Relaxed surfaces of Na3SbO (P21)

Miller indices refer to the conventional cell with roughly a = 7.4 Å, b = 7.2 Å, c = 23.8 Å, beta = 89.7°. A slab's termination, or an adsorbate's site, needn't be the most stable one. Unless it was free, the lattice is the bulk crystal's, which may come from another functional.

A (110) slab (72 Na, 24 O and 24 Sb atoms), relaxed in r2SCAN+rVV10 with the first 60 atoms held:
120
Lattice="10.3265 0 0 0.0952 23.8301 0 0 0 23.167" pbc="T T F"
O 8.01 21.568 9.829
O 2.293 21.827 9.768
O 2.908 2.219 9.965
Sb 4.847 2.237 10.127
Na 2.449 19.547 10.075
Na 10.136 6.21 10.211
Na 10.156 13.743 10.201
Sb 5.034 17.589 10.235
Na 4.793 21.807 10.221
Na 7.394 23.715 10.184
O 5.023 0.298 10.345
Sb 10.083 1.984 10.263
Na 2.203 4.319 10.339
Na 2.451 8.036 10.295
Na 7.651 8.134 10.338
Sb 5.031 9.962 10.272
Sb 10.243 10.015 10.342
Na 2.495 11.94 10.325
Na 7.618 11.85 10.285
Na 2.457 15.656 10.277
Na 7.664 15.754 10.314
Sb 10.251 17.628 10.325
O 10.243 3.928 10.38
Na 7.838 4.243 10.358
Na 5.102 6.278 10.424
Na 5.123 13.876 10.382
Na 10.269 21.585 10.408
O 8.139 1.962 10.519
Na 7.638 19.472 10.547
Na 2.553 0.076 10.594
O 4.607 21.518 12.573
Na 4.944 23.751 12.606
Na 10.298 4.376 12.652
Na 2.426 9.924 12.829
Na 10.242 15.639 12.847
Na 2.414 17.523 12.82
Na 5.356 19.433 12.811
O 7.63 19.872 12.833
Na 7.532 2.215 12.877
Sb 2.559 6.211 12.931
Sb 7.631 6.173 12.879
Na 10.236 8.023 12.878
Na 5.117 8.171 12.914
Na 5.078 11.843 12.861
Na 10.282 11.967 12.901
Sb 2.551 13.838 12.904
Sb 7.645 13.785 12.857
Na 5.116 15.787 12.891
Na 7.792 17.59 12.946
Na 10.052 19.582 12.883
O 9.709 21.839 12.903
O 2.517 23.502 12.874
Na 7.772 10.057 12.956
Sb 7.757 21.816 12.983
Na 0.165 0.059 13.078
Na 5.069 4.229 13.121
Sb 2.73 21.563 13.055
Na 2.559 1.994 13.188
O 0.212 2.294 13.406
O 5.045 1.973 13.473
Na 10.335 7.265 6.897
Na 5.219 4.375 7.33
Na 5.021 15.275 7.403
Na 10.038 23.796 7.376
Na 10.176 12.145 7.489
Na 10.315 15.394 7.467
Na 5.02 7.739 7.559
Na 5.14 12.039 7.687
Na 0.288 19.562 7.707
Na 4.913 19.705 7.734
O 2.537 19.784 7.719
O 9.909 21.614 7.743
Na 5.347 0.018 7.837
Sb 2.485 13.707 7.833
Sb 2.609 21.756 7.835
O 7.727 23.54 7.774
Na 2.294 2.54 7.88
Na 10.095 4.255 7.942
Sb 2.548 6.021 7.869
Sb 7.654 6.243 7.923
Sb 7.668 13.884 7.871
Sb 7.983 21.616 7.895
Na 7.901 9.554 7.965
Na 7.622 17.256 8.046
Na 2.627 17.541 7.965
O 4.54 21.838 7.963
Na 7.652 1.955 8.105
Na 2.354 9.951 8.065
O 5.29 2.289 8.226
O 10.171 2.002 8.293
O 7.548 21.828 14.948
O 2.867 21.564 15.009
O 8.14 2.196 15.058
Na 5.192 13.864 15.106
Na 5.17 21.329 15.11
Na 5.008 6.278 15.204
Na 10.268 6.588 15.179
Na 10.103 14.213 15.225
Na 10.085 21.835 15.198
Sb 10.072 2.182 15.288
Sb 10.246 9.925 15.316
Sb 10.288 17.631 15.276
Sb 5.053 17.746 15.299
Na 7.71 19.538 15.296
O 10.202 0.238 15.444
Sb 4.907 2.064 15.42
Na 7.319 4.195 15.433
Sb 5.097 10.101 15.367
Na 2.276 23.736 15.436
O 2.981 1.981 15.461
O 5.047 4.029 15.501
Na 2.67 4.16 15.501
Na 2.455 11.76 15.505
Na 7.727 11.693 15.648
Na 7.826 0.094 15.744
Na 2.569 16.095 15.681
Na 7.593 8.448 15.758
Na 2.572 8.531 15.812
Na 2.502 19.46 15.872
Na 7.61 16.44 16.139

A (001) slab (36 Na, 12 O and 12 Sb atoms), relaxed in r2SCAN+rVV10:
60
Lattice="7.2508 0 0 0 7.3527 0 0 0 38.5609" pbc="T T F"
Na 6.182 1.266 7.906
Na 2.57 2.286 7.913
Na 5.156 4.96 7.88
Na 1.537 5.969 7.896
Sb 0.232 3.616 9.124
Sb 3.858 7.295 9.166
Na 2.128 5.363 11.043
Na 5.754 5.523 11.025
Na 1.96 1.706 11.097
Na 5.606 1.862 11.085
Na 0.213 3.738 13.061
Sb 3.875 3.651 13.081
Sb 0.224 7.239 13.072
Na 3.897 7.208 13.052
Na 1.836 1.93 14.891
Na 5.875 1.962 14.939
Na 1.928 5.278 15.017
Na 5.841 5.312 15.044
O 0.255 3.559 15.336
Sb 3.86 0.236 17.023
O 2.209 1.25 16.981
O 5.119 1.719 17.04
Na 3.925 3.727 17.057
Sb 0.278 3.764 17.28
O 1.824 4.969 17.298
O 6.098 5.095 17.299
Na 0.391 7.078 17.267
O 3.885 7.314 18.962
Na 1.99 1.502 19.215
Na 5.796 1.543 19.19
Na 5.615 5.85 19.346
Na 2.17 5.81 19.371
O 0.26 0.038 19.599
Na 4.016 0.275 21.294
O 2.473 2.258 21.262
O 5.449 2.384 21.263
Sb 3.903 3.589 21.281
Na 0.3 3.626 21.504
O 1.494 5.634 21.521
Sb 0.235 7.117 21.538
O 5.834 6.103 21.579
O 3.88 3.794 23.224
Na 2.215 2.04 23.517
Na 5.553 2.075 23.544
Na 2.249 5.391 23.622
Na 5.462 5.423 23.67
Na 0.272 0.145 25.509
Sb 3.85 0.114 25.489
Na 3.839 3.615 25.5
Sb 0.249 3.702 25.48
Na 2.128 1.83 27.536
Na 5.753 1.99 27.517
Na 1.98 5.491 27.476
Na 5.585 5.647 27.464
Sb 0.233 0.057 29.395
Sb 3.857 3.737 29.437
Na 6.196 5.067 30.648
Na 5.162 1.383 30.665
Na 1.53 2.393 30.681
Na 2.557 6.087 30.655

A (101) slab (72 Na, 24 O and 24 Sb atoms), relaxed in r2SCAN+rVV10 with the first 60 atoms held:
120
Lattice="7.2508 0 0 0 24.8994 0 0 0 29.9312" pbc="T T F"
Na 1.805 3.481 11.667
Na 5.717 3.467 11.704
Na 0.183 21.685 11.94
Sb 3.781 21.89 11.857
O 1.703 1.205 12.021
Na 0.131 9.519 12.035
Sb 3.732 9.547 11.964
Na 5.559 15.523 12.049
O 5.978 1.242 12.145
Na 1.922 15.498 12.061
O 3.758 20.088 12.613
Na 3.779 5.978 12.892
Sb 0.099 5.919 12.963
Na 1.922 11.968 13.073
Na 5.555 11.951 13.078
Na 3.718 17.849 13.094
Sb 0.126 17.921 13.166
Na 2.048 24.36 13.426
Na 5.493 24.399 13.46
O 1.356 22.254 13.873
Na 0.27 1.834 14.024
Na 1.927 8.21 14.273
Na 5.554 8.234 14.271
Na 5.338 20.142 14.305
Na 2.124 20.178 14.257
Sb 3.735 2.229 14.447
Sb 3.747 14.259 14.368
O 5.7 22.34 14.365
Na 0.093 14.251 14.45
O 3.761 0.293 14.748
O 0.136 24.606 15.007
Na 3.718 10.648 15.305
Sb 0.11 22.671 15.308
O 2.074 2.56 15.39
Na 1.713 4.757 15.45
Sb 0.122 10.64 15.387
Na 5.749 4.721 15.498
Na 1.929 16.666 15.484
Na 5.553 16.689 15.482
Na 3.896 23.066 15.731
O 4.982 2.645 15.882
Na 1.868 0.501 16.295
Na 5.673 0.539 16.329
Sb 3.751 6.978 16.589
Na 0.093 7.05 16.661
Na 1.93 12.948 16.677
Na 5.547 12.932 16.682
Sb 3.725 18.98 16.792
Na 0.154 18.921 16.863
O 0.132 4.811 17.142
O 2.353 23.657 17.61
Na 1.933 9.376 17.706
Na 5.547 9.401 17.694
Na 3.756 15.381 17.72
O 5.328 23.694 17.734
Na 3.808 3.215 17.815
Sb 0.107 15.352 17.791
Sb 0.156 3.01 17.898
Na 2.092 21.432 18.051
Na 5.431 21.418 18.088
Sb 3.804 24.805 7.565
O 3.809 22.932 8.05
Na 1.919 2.539 8.542
Na 5.616 2.543 8.557
O 2.356 0.427 8.765
Na 3.794 20.84 8.835
O 5.176 0.44 8.852
Na 4.921 14.557 8.98
Na 0.94 16.057 9.143
Na 1.913 23.218 9.272
Na 5.666 23.228 9.32
Sb 3.764 4.822 9.633
Na 0.118 4.868 9.689
Sb 3.733 17.106 9.749
Na 5.497 10.94 9.787
Na 2.231 11.43 9.889
O 0.144 2.644 10.032
Na 2.143 7.226 10.579
Na 5.366 7.201 10.621
Sb 7.243 13.169 10.642
O 2.281 21.51 10.64
Na 3.75 0.943 10.706
O 5.337 21.514 10.706
Sb 0.159 0.845 10.856
Na 5.486 19.222 11.06
Na 2.048 19.256 11.056
Na 5.746 5.642 18.698
Na 1.778 5.658 18.666
Sb 3.784 24.041 18.896
Sb 3.712 11.595 19.029
Na 0.131 23.983 19.041
O 1.705 3.39 19.058
O 5.921 3.402 19.131
Na 0.177 11.655 19.182
Na 1.862 17.49 19.206
Na 5.731 17.472 19.306
O 3.769 22.228 19.701
Na 3.776 8.134 19.831
Na 3.706 19.879 19.918
Sb 0.11 7.99 20.001
Na 5.495 13.965 20.297
Na 1.79 14.173 20.264
Na 2.049 1.655 20.429
Sb 0.151 20.068 20.351
Na 5.544 1.681 20.489
Na 0.185 4.021 20.943
O 1.556 24.449 20.905
O 5.986 24.478 20.987
Na 2.053 22.362 21.217
Na 5.501 22.383 21.195
Na 1.789 10.327 21.512
Na 5.654 10.401 21.502
Sb 3.832 16.476 21.618
O 0.197 1.952 21.714
Sb 0.184 0.077 22.193
Sb 0.14 12.671 22.437
Na 1.667 18.309 22.403
Na 5.56 18.758 22.445
Na 2.819 13.817 23.214
Na 6.187 15.195 23.224
